Relaxed structures from a DFT study of an O vacancy near the interface of amorphous Al2O3 on amorphous InGa3Zn2O8

They can include metastable forms and reference structures, such as a clean host or a free molecule. Learned potentials proposed many of the starting structures, and made any amorphous part.

A periodic cell (Al104Ga60In20O315Zn40, charge +1, net moment 1 μB), relaxed in HSE06:
539
Lattice="11 11 0 -11 11 0 0 0 25.3497" pbc="T T T"
Ga -2.628 3.937 0.225
O -3.132 9.372 0.218
O 7.868 9.365 0.225
Ga -2.636 14.938 0.224
O 0.282 9.91 0.277
O 0.273 20.904 0.279
In 2.524 3.907 0.414
In 2.531 14.896 0.409
O -5.388 7.194 0.698
O 5.6 7.197 0.69
Zn -3.451 11.317 0.7
Zn 7.544 11.308 0.704
Zn -7.419 11.689 0.668
Zn 3.606 11.678 0.687
Ga -1.415 9.088 0.921
Ga 5.541 16.239 0.936
Ga -1.417 20.083 0.931
Ga 3.45 7.344 0.984
Ga -5.462 16.244 0.95
Ga 3.437 18.334 0.971
O -2.044 5.488 1.141
O 3.684 5.473 1.124
O -2.05 16.492 1.143
O 3.686 16.468 1.115
In -0.017 6.194 1.233
O 1.519 7.723 1.175
O -5.21 14.194 1.196
O 5.798 14.18 1.199
In -0.02 17.195 1.244
O 1.512 18.721 1.172
O -2.025 2.853 1.601
O -2.018 13.858 1.596
O 0.342 0.995 1.736
Zn -0.077 2.881 1.657
O -7.723 10.129 1.737
O 3.291 10.114 1.748
O 0.348 12 1.747
O -8.031 13.308 1.669
O 2.98 13.305 1.674
Zn -0.072 13.884 1.668
Zn -9.563 9.694 1.888
Zn 1.445 9.698 1.888
O -2.016 10.546 2.136
O 8.979 10.54 2.149
O 6.276 11.339 2.187
O -4.715 11.358 2.185
O 0.753 4.479 2.325
O -1.125 7.799 2.315
O 0.744 15.483 2.343
O -1.124 18.798 2.334
Ga -4.956 13.101 2.61
Ga 6.043 13.083 2.611
O -7.066 7.823 2.731
O -5.008 5.509 2.768
Zn -2.692 6.407 2.767
O 3.937 7.817 2.761
O -5.012 16.52 2.783
Zn -2.698 17.415 2.764
O -3.75 8.001 3.079
O 7.245 8.001 3.097
Ga -0.712 11.385 3.138
Ga 10.293 11.383 3.132
Zn -2.335 3.654 3.285
Ga -5.384 7.288 3.286
Ga 5.615 7.29 3.339
Zn -2.319 14.675 3.274
Ga -7.151 9.887 3.444
Ga 3.857 9.869 3.46
In -3.712 10.006 3.457
In 7.286 10.005 3.474
Ga -8.178 13.021 3.452
Ga 2.828 13.011 3.454
O 0.376 9.842 3.588
O 0.373 20.838 3.594
O -6.349 13.546 3.849
O 0.949 6.73 3.867
Ga -0.288 8.082 3.945
O 7.276 13.41 3.946
O -3.719 13.45 3.932
O 4.654 13.528 3.855
Zn -6.227 15.581 3.905
Zn 4.782 15.563 3.886
O 0.954 17.732 3.886
Ga -0.286 19.08 3.97
Ga 1.259 4.821 4.064
O -8.134 11.361 4.136
O 2.876 11.351 4.137
Ga 1.266 15.824 4.075
O -1.001 1.816 4.293
O -2.32 5.225 4.301
Zn 2.796 7.135 4.296
O -0.998 12.838 4.286
O -2.307 16.241 4.303
Zn 2.815 18.133 4.264
O 5.423 9.744 4.4
O -5.58 9.758 4.372
O 1.754 2.96 4.566
O 1.762 13.952 4.57
O 3.11 16.205 4.649
O 3.099 5.211 4.661
O -2.38 10.674 4.938
O -8.043 8.912 4.993
O 2.96 8.909 5.022
O 8.61 10.647 4.973
O -5.863 7.211 5.112
Zn -9.396 10.329 5.115
Zn 1.604 10.333 5.111
O 5.148 7.204 5.162
Ga -2.701 12.517 5.203
Ga 8.305 12.492 5.224
O -0.982 8.013 5.607
Ga 5.481 13.434 5.559
Ga -5.533 13.452 5.554
O 5.9 15.239 5.602
O -5.098 15.254 5.619
O -0.943 19.015 5.655
O 0.512 4.701 5.801
O 0.531 15.696 5.817
Zn -0.318 2.921 5.861
Ga -6.384 8.84 5.933
Zn -0.307 13.914 5.863
Ga 4.61 8.83 5.975
O 6.643 12.144 6.141
O -4.366 12.155 6.099
In -3.204 4.968 6.204
In -3.192 15.973 6.199
Zn 4.809 5.847 6.432
Zn 4.803 16.847 6.37
O -2.254 2.84 6.501
In 2.426 3.872 6.504
O -2.257 13.852 6.501
In 2.447 14.836 6.496
Zn -0.266 6.339 6.575
Zn -0.239 17.322 6.607
In 9.106 9.545 6.721
In -1.89 9.565 6.682
O 0.598 10.289 6.7
O -6.975 13.437 6.719
O 4.047 13.412 6.737
O 0.612 21.28 6.718
O -6.47 10.43 6.963
O 4.539 10.412 7.008
O -3.913 9.17 7.213
O 7.094 9.145 7.263
O 0.94 2.487 7.446
O 1.339 7.053 7.442
Ga -4.701 10.811 7.353
Ga 6.309 10.792 7.39
O 0.96 13.477 7.443
O -1.816 5.704 7.461
O -1.812 16.709 7.468
O 1.321 18.042 7.542
O -4.698 5.995 7.615
O 3.616 5.072 7.736
O -6.774 8.032 7.728
Zn -9.509 11.63 7.737
O 3.641 16.056 7.705
O -4.682 16.973 7.67
O 4.232 8.015 7.785
Ga 0.868 8.74 7.766
Zn 1.489 11.601 7.768
Ga 0.865 19.747 7.809
O -2.137 11.248 8.076
O 8.842 11.238 8.094
O -0.892 8.778 8.399
Ga -6.583 12.905 8.424
Ga 4.43 12.89 8.449
In -2.97 13.209 8.478
In 8.02 13.192 8.478
O -0.881 19.852 8.501
Ga -7.138 9.76 8.63
Zn 2.865 6.683 8.679
In -4.832 7.804 8.735
Ga 3.863 9.743 8.677
O 6.107 12.131 8.717
O -4.898 12.157 8.671
Zn 2.92 17.687 8.669
In 6.186 7.788 8.8
O 2.042 9.469 8.937
O -7.873 11.71 8.853
O 3.132 11.711 8.894
Ga 5.417 15.809 8.899
O -3.908 3.967 9.028
O -8.934 9.446 8.961
Ga -5.538 15.802 8.967
O -3.865 14.972 9.134
Ga 0.349 2.724 9.22
Zn -2.239 5.099 9.225
Ga 0.371 13.741 9.206
Zn -2.223 16.16 9.248
O -1.374 3.194 9.536
O -1.344 14.223 9.534
O -5.535 9.677 9.61
O -6.526 14.272 9.641
O 0.245 0.855 9.694
O 5.471 9.655 9.66
O 0.255 11.865 9.671
O 4.468 14.272 9.654
Ga -1.528 7.848 9.828
Ga 9.58 10.928 9.799
Ga -1.426 10.957 9.794
O 1.594 3.923 9.856
O -6.184 6.283 9.896
O -3.241 7.23 9.92
O 1.601 14.939 9.873
Ga -1.469 18.89 9.948
O 4.896 6.273 9.976
O -3.175 18.229 9.969
O -0.913 6.21 10.32
Zn -9.079 11.018 10.337
Zn 1.907 11.028 10.361
O -0.835 17.237 10.367
Zn -4.737 11.241 10.535
O -2.82 12.025 10.527
O 2.165 6.864 10.638
Zn 6.275 11.223 10.579
O 8.201 11.993 10.577
Ga 3.076 3.32 10.83
Ga 3.074 14.306 10.84
O 2.265 17.877 10.772
O -1.267 9.424 10.895
O -1.23 20.465 11.011
In 0.727 5.376 11.174
In 0.79 16.388 11.247
O -8.035 9.806 11.371
O 2.962 9.803 11.361
O -8.575 12.726 11.515
O 2.426 12.739 11.582
In -1.861 13.626 11.613
In -1.871 2.587 11.676
Zn -3.312 6.269 11.7
Ga 4.241 17.425 11.667
Ga 4.401 6.356 11.755
Zn -3.199 17.316 11.781
Ga 2.197 8.263 11.873
O 3.576 4.635 12.038
O -5.714 12.034 12.035
O 3.49 15.66 12.043
Ga 2.175 19.328 11.989
O -0.05 3.527 12.056
O -2.857 4.437 12.134
O 5.305 12.016 12.085
O 0.005 14.514 12.084
O -2.745 15.482 12.202
O -5.069 6.91 12.355
O 6.04 6.927 12.419
Zn -7.347 11.171 12.539
Zn 3.65 11.156 12.555
O -0.743 12.003 12.612
Ga -1.202 8.975 12.707
O -0.724 1.049 12.819
Ga 1.053 1.514 12.795
Ga 1.018 12.487 12.819
O -2.605 7.788 12.89
O 0.595 8.265 12.914
Ga -1.182 20.112 12.869
O 3.47 7.455 12.994
O -2.538 18.856 12.995
O 0.578 19.291 13.01
O 3.451 18.492 13.062
O 0.721 5.595 13.27
Ga 6.193 12.831 13.428
Ga -4.858 12.872 13.377
O 0.646 16.595 13.379
Ga -4.353 8.225 13.48
Ga 6.7 8.261 13.548
O -9.048 11.043 13.532
O -3.011 13.083 13.512
O 1.943 11.04 13.554
O 8.031 13.1 13.628
O 6.007 14.64 13.736
O -5.005 14.678 13.707
Zn 4.226 15.271 13.727
Al 0.137 4.038 13.81
Al -3.17 4.086 13.836
Zn 4.106 4.148 13.784
O -4.491 10.021 13.767
O 6.539 10.051 13.814
Al 0.079 15.002 13.808
Al -3.179 15.062 13.858
O 1.355 2.777 14.04
Al 0.736 7.025 14.216
O -1.365 9.947 14.248
O 1.125 13.648 14.223
Al 0.679 18.053 14.312
Ga -1.673 11.848 14.358
O 9.709 10.032 14.456
O -1.465 4.044 14.588
Ga 9.44 11.949 14.584
O -1.458 14.921 14.676
O -3.51 5.605 14.799
Al 3.734 7.498 14.833
O -3.481 16.591 14.819
Al -7.258 7.538 14.87
O 4.206 5.708 15.041
O -5.208 7.628 15.106
O 5.774 7.612 15.107
O -7.601 9.331 15.132
O 3.341 9.29 15.127
O -5.5 12.367 15.097
O 5.523 12.366 15.146
O 4.211 16.734 15.063
O -0.675 7.269 15.203
Al -8.971 10.488 15.173
Al 1.986 10.472 15.192
O 2.085 6.808 15.275
Al -4.562 10.837 15.298
O 2.076 17.825 15.311
Al 6.477 10.843 15.358
O -0.693 18.303 15.356
O 3.31 3.44 15.515
O 3.336 14.473 15.509
Al -5.117 16.788 15.636
Al -5.103 5.829 15.662
Al -2.208 6.482 15.706
Al -1.054 8.987 15.722
Al 1.487 2.516 15.821
Al -2.281 17.578 15.756
O -0.444 1.92 15.874
O 0.833 4.294 15.885
Al 2.529 5.132 15.87
O -2.958 11.351 15.875
O 8.073 11.383 15.927
Al 1.77 13.615 15.879
Al 2.581 16.201 15.892
O 0.825 15.254 16.028
Al -1.036 20.029 15.97
O -2.663 8.222 16.092
O 8.257 8.28 16.117
O 0.591 9.702 16.058
O -8.677 11.97 16.064
O 2.289 11.962 16.087
O 0.7 20.666 16.054
Al -6.189 13.704 16.166
Al 4.868 13.718 16.186
Al -1.125 3.589 16.379
O -5.23 9.81 16.538
O 5.723 9.81 16.54
Al -1.094 14.817 16.457
O -5.126 15.115 16.496
O 5.854 15.162 16.518
Al -4.331 8.248 16.741
Al 6.577 8.229 16.762
Al 4.062 9.348 16.765
Al -6.893 9.371 16.775
O -1.944 5.204 16.926
O -2.742 13.912 16.93
O -2.839 2.891 16.953
O 4.107 7.637 17.029
O -6.927 7.651 17.006
O -1.961 16.29 16.966
O -4.24 6.411 17.185
O -4.252 17.384 17.177
Al -3.602 4.441 17.37
Al -2.932 12.228 17.426
Al -3.61 15.432 17.37
Al 8.046 12.232 17.484
O 2.643 5.303 17.611
O 2.882 10.187 17.637
O 2.657 16.328 17.632
O -8.056 10.212 17.664
O -6.605 12.951 17.662
O 4.375 12.958 17.664
O 1.625 2.585 17.778
Al 1.117 9.624 17.82
O 1.644 13.582 17.798
Al 1.197 20.641 17.784
Al -8.238 12.047 17.924
Al 2.753 12.002 17.963
O -0.736 20.135 18.112
O -0.59 3.496 18.2
Al 2.926 6.972 18.155
O 1.478 7.953 18.219
O -0.575 14.482 18.199
Al 2.932 18.005 18.175
O -0.665 9.144 18.307
O 6.618 11.631 18.332
O -4.346 11.663 18.326
O 1.47 18.975 18.255
Al 1.27 4.352 18.36
O -1.509 11.852 18.432
Al 1.276 15.375 18.354
Al 0.015 1.831 18.542
O 6.901 8.543 18.484
O -4.043 8.569 18.47
O 9.455 11.848 18.48
O 0.213 5.75 18.626
O -10.024 11.233 18.587
O 0.994 11.258 18.63
Al 0.034 12.841 18.632
O 0.18 16.752 18.598
Al -3.651 6.863 18.943
Al -1.44 5.081 18.977
Al -0.161 7.463 19.003
Al -1.472 16.117 19.03
Al -3.672 17.859 18.951
Al -0.167 18.465 18.985
O -3.395 4.795 19.087
O -1.914 6.873 19.106
O -3.38 15.791 19.088
O -1.93 17.905 19.148
Al -5.767 12.577 19.209
Al 5.228 12.562 19.216
Al 9.556 10.286 19.343
Al -4.52 10.094 19.389
Al 6.456 10.07 19.419
Al -1.438 10.312 19.393
O -6.182 9.377 19.627
O 4.782 9.374 19.628
O 3.495 11.934 19.678
O -7.512 11.958 19.668
O 3.548 6.803 19.779
O 3.559 17.823 19.786
O 1.977 4.26 20.079
O 6.04 6.439 20.092
O -4.944 6.459 20.09
O -4.942 13.928 20.135
O 6.052 13.922 20.132
O 1.974 15.288 20.08
O -2.944 10.144 20.235
O 8.065 10.112 20.213
O 0.568 1.919 20.252
O 0.582 12.943 20.309
Al -9.918 11.171 20.477
Al 1.081 11.18 20.53
Al -4.785 15.707 20.549
Al 6.241 15.714 20.524
Al 4.986 7.848 20.615
Al -5.988 7.862 20.631
O -8.802 9.761 20.59
O 2.169 9.756 20.606
O -5.199 11.482 20.611
O 5.812 11.474 20.625
O -1.123 4.707 20.694
O 0.278 7.504 20.717
Al -7.124 10.49 20.668
Al 3.854 10.462 20.691
O -1.109 15.7 20.711
O 0.291 18.498 20.695
Al 3.031 5.507 20.833
O -0.494 10.43 20.838
Al 3.047 16.527 20.839
O -0.461 21.338 20.769
Al 1.401 3.046 21.253
Al 1.431 14.08 21.279
O 4.454 4.602 21.395
O 4.464 15.612 21.39
O 6.346 8.635 21.534
Al -4.337 12.824 21.486
Al 6.668 12.828 21.48
Al 1.829 19.174 21.541
Al 0.142 5.829 21.558
Al 1.81 8.163 21.554
O -4.642 8.626 21.576
Al 0.158 16.839 21.577
O 1.903 6.265 21.945
O -7.303 8.233 21.877
O 3.683 8.236 21.872
Al -3.289 9.603 21.891
Al 7.71 9.594 21.875
O 1.915 17.282 21.949
O -3.728 4.891 22.033
O -2.663 13.368 21.976
O 8.342 13.359 21.972
O -3.73 15.897 22.037
Al -2.046 4.223 22.152
Al -2.053 15.23 22.164
O -9.902 11.419 22.268
O 1.12 11.425 22.315
O -8.227 13.455 22.258
O 2.796 13.466 22.265
O 0.518 4.002 22.402
O 0.547 15.035 22.422
O -6.991 10.949 22.474
O 4.01 10.946 22.483
Al -0.284 10.21 22.631
Al -0.282 21.193 22.588
O -1.811 9.077 22.726
Al -6.783 14.392 22.666
Al 4.242 14.406 22.667
O -1.811 20.068 22.707
O -1.129 6.039 22.783
O -3.807 11.13 22.839
O 7.204 11.113 22.838
O -5.292 13.463 22.844
O 5.72 13.458 22.847
O -1.131 17.046 22.782
O 0.905 8.85 23.049
Al -8.43 11.828 23.039
O 0.907 19.847 23.037
Al 2.593 11.845 23.068
Al -4.343 5.784 23.442
O -5.911 6.413 23.411
O 5.083 6.419 23.392
Al -4.352 16.787 23.446
Al -1.667 7.489 23.546
Al -6.702 7.932 23.478
Al 4.292 7.935 23.474
Al -5.535 10.826 23.517
Al 5.477 10.826 23.51
Al -2.47 12.389 23.468
Al 8.533 12.376 23.461
Al -1.673 18.493 23.549
O -1.676 3.767 23.941
O -0.973 11.501 23.89
O 10.032 11.485 23.866
O -1.67 14.771 23.942
O -3.34 7.127 24.028
O -3.346 18.132 24.023
Al 0.088 3.976 24.071
O -5.528 9.162 24.128
O 5.479 9.159 24.113
Al 0.093 14.986 24.084
O -6.891 14.495 24.422
O 4.123 14.494 24.424
O -8.035 8.037 24.628
O 2.97 8.043 24.634
O -8.852 11.555 24.688
O 2.167 11.572 24.716
O -4.299 4.597 24.827
Al 1.135 8.405 24.785
Al -5.239 13.599 24.77
Al 5.775 13.591 24.771
O -4.303 15.607 24.829
Al 1.128 19.404 24.779
O -5.832 11.873 24.899
O 5.176 11.866 24.897
O -3.421 12.924 24.867
O 7.587 12.907 24.866
O 0.971 5.159 25.009
O -0.653 7.719 24.986
O 0.975 16.165 25.025
O -0.659 18.717 24.988
O 0.559 2.6 25.069
Al -4.344 8.205 25.053
Al 6.652 8.207 25.053
O 0.573 13.609 25.076
Al 0.442 0.759 25.22
Al 0.454 11.767 25.235
